Relaxed point defects in Cs2CdCl4 (I4/mmm)

Each is one defect in a periodic cell, named by the atoms that it adds and removes. Nearby atoms may have rearranged, and its site needn't be the most stable one. Unless it was free, the lattice is the bulk crystal's, which may come from another functional.

S in place of one Cl atom (Cd8Cl31Cs16S, charge +2, atomic moments summing to 0.7 μB), loosely relaxed in r2SCAN+rVV10:
56
Lattice="-10.4655 0 0 0 -10.4655 0 -5.2328 -5.2328 16.8458" pbc="T T T"
Cl -7.862 -5.338 0.018
Cl -2.623 -5.295 0.015
Cl -7.929 -10.457 0.136
Cl -2.474 -10.383 0.116
Cd -10.478 -5.262 0.138
Cl -10.471 -2.622 0.078
S -10.621 -8.2 0.521
Cl -10.476 -8.99 2.37
Cs -7.754 -2.697 2.428
Cs -2.703 -2.69 2.434
Cl -5.202 -10.497 2.558
Cs -7.377 -7.678 2.562
Cs -3.083 -7.632 2.579
Cl -10.456 -5.268 2.636
Cl -5.241 -5.074 2.588
Cl -7.885 -7.901 5.822
Cl -2.585 -7.901 5.828
Cl -7.882 -2.585 5.792
Cl -2.583 -2.588 5.797
Cs -5.23 -10.484 6.048
Cs -10.469 -10.465 6.119
Cs -10.466 -5.256 6.061
Cs -5.234 -5.213 6.064
Cl -5.234 -13.06 8.376
Cl -7.839 -10.474 8.438
Cl -2.626 -10.475 8.439
Cd -13.085 -7.858 8.436
Cl -10.465 -7.856 8.438
Cd -7.847 -7.86 8.435
Cl -5.235 -7.884 8.379
Cl -13.064 -5.241 8.369
Cl -7.872 -5.243 8.364
Cl -10.466 -2.626 8.421
Cd -7.854 -2.624 8.398
Cd -2.613 -2.624 8.405
Cs -5.234 -5.236 10.608
Cs -10.467 -10.473 10.789
Cs -10.466 -5.247 10.794
Cs -5.232 -10.498 10.857
Cl -13.086 -13.099 10.999
Cl -7.844 -13.101 10.991
Cl -13.1 -7.847 11.029
Cl -7.83 -7.849 11.029
Cl -5.236 -5.25 13.913
Cl -10.474 -10.482 14.227
Cs -12.928 -13.185 14.34
Cs -8.027 -13.15 14.319
Cl -10.446 -5.309 14.294
Cs -13.01 -7.932 14.397
Cs -7.901 -7.926 14.391
Cl -5.237 -11.095 14.54
Cd -5.175 -5.409 16.322
Cl -10.46 -13.106 16.788
Cd -10.471 -10.469 16.797
Cl -10.445 -7.852 16.828
Cd -10.458 -5.252 16.844
